Relaxed structures: I41md TaAs(103) on I41md NbAs(103)

1 cell of TaAs(103) on 1 of NbAs(103), with [010] along [010]; the film is strained by +0.5% and +0.4% in the plane and −0.2% along its normal. The learned potential PET-MAD placed the film on the substrate, for up to three pairs of terminations. DFT then relaxed up to 6 Å on each side of the interface, with the rest of the substrate held and the rest of the film rigid, and the same atoms of each slab alone.

The interface (20 As, 10 Nb and 10 Ta atoms), relaxed in r2SCAN+rVV10:
40
Lattice="3.4535 0 0 -1.7268 7.8209 0 0 0 38.4" pbc="T T F"
As -0.001 2.662 7.243
Nb 1.727 4.562 7.551
Nb -0.001 0.245 7.838
As 0.001 6.281 8.27
Nb 1.727 2.436 9.417
Nb 1.726 5.706 10.217
As -0.002 0.558 10.293
As -0.001 3.817 10.88
Nb 1.727 0.084 12.178
Nb 1.727 3.423 12.825
As 1.727 6.041 12.835
As 0 1.559 13.482
Nb 0.001 5.614 14.771
Nb 1.726 1.137 15.424
As 1.727 3.744 15.418
As 1.726 7.098 16.038
Nb -0.001 3.259 17.345
As 1.728 1.469 18.041
Nb 0 6.669 17.985
As 1.725 4.806 18.599
As 1.726 7.177 20.06
As -0.003 2.684 20.586
Ta -0.003 5.309 20.669
Ta 1.726 0.896 21.305
As 1.725 4.848 22.593
As -0.003 0.384 23.212
Ta -0.002 2.983 23.208
Ta -0.004 6.333 23.852
As 1.726 2.546 25.143
Ta -0.001 0.7 25.791
As 1.722 5.9 25.772
Ta -0.003 4.046 26.418
As 1.725 0.3 27.729
As 1.724 3.559 28.28
Ta 1.724 6.231 28.397
Ta -0.002 1.68 29.214
As -0.001 5.626 30.371
Ta 1.726 3.819 30.724
Ta 1.725 7.37 31.009
As 1.726 1.416 31.388

The slab of I41md NbAs(103) alone (10 As and 10 Nb atoms), relaxed in r2SCAN+rVV10:
20
Lattice="3.4535 0 0 -1.7268 7.8209 0 0 0 25.6" pbc="T T F"
As -0.001 2.662 7.125
Nb 1.727 4.562 7.433
Nb -0.001 0.245 7.72
As 0.001 6.281 8.152
Nb 1.727 2.436 9.299
Nb 1.726 5.706 10.099
As -0.002 0.558 10.175
As -0.001 3.817 10.762
Nb 1.727 0.084 12.06
Nb 1.727 3.423 12.707
As 1.727 6.041 12.717
As 0 1.559 13.364
Nb 0 5.594 14.641
Nb 1.729 1.143 15.309
As 1.727 3.738 15.331
As 1.727 7.098 15.859
Nb -0.002 3.284 17.272
Nb -0.003 6.608 17.695
As 1.73 1.39 17.953
As 1.726 4.902 18.532

The strained slab of I41md TaAs(103) alone (10 As and 10 Ta atoms), relaxed in r2SCAN+rVV10:
20
Lattice="3.4535 0 0 -1.7268 7.8209 0 0 0 25.6" pbc="T T F"
As 1.729 7.134 7.068
As -0.003 2.815 7.672
Ta 0.004 5.442 7.959
Ta 1.73 0.916 8.377
As 1.727 4.894 9.753
As 0 0.446 10.293
Ta -0.002 3.031 10.31
Ta 0.001 6.406 10.962
As 1.728 2.619 12.249
Ta 0.002 0.772 12.897
As 1.725 5.972 12.878
Ta 0 4.118 13.524
As 1.728 0.372 14.835
As 1.726 3.631 15.387
Ta 1.727 6.304 15.504
Ta 0.001 1.752 16.32
As 0.002 5.698 17.477
Ta 1.728 3.891 17.83
Ta 1.728 7.442 18.115
As 1.728 1.488 18.494
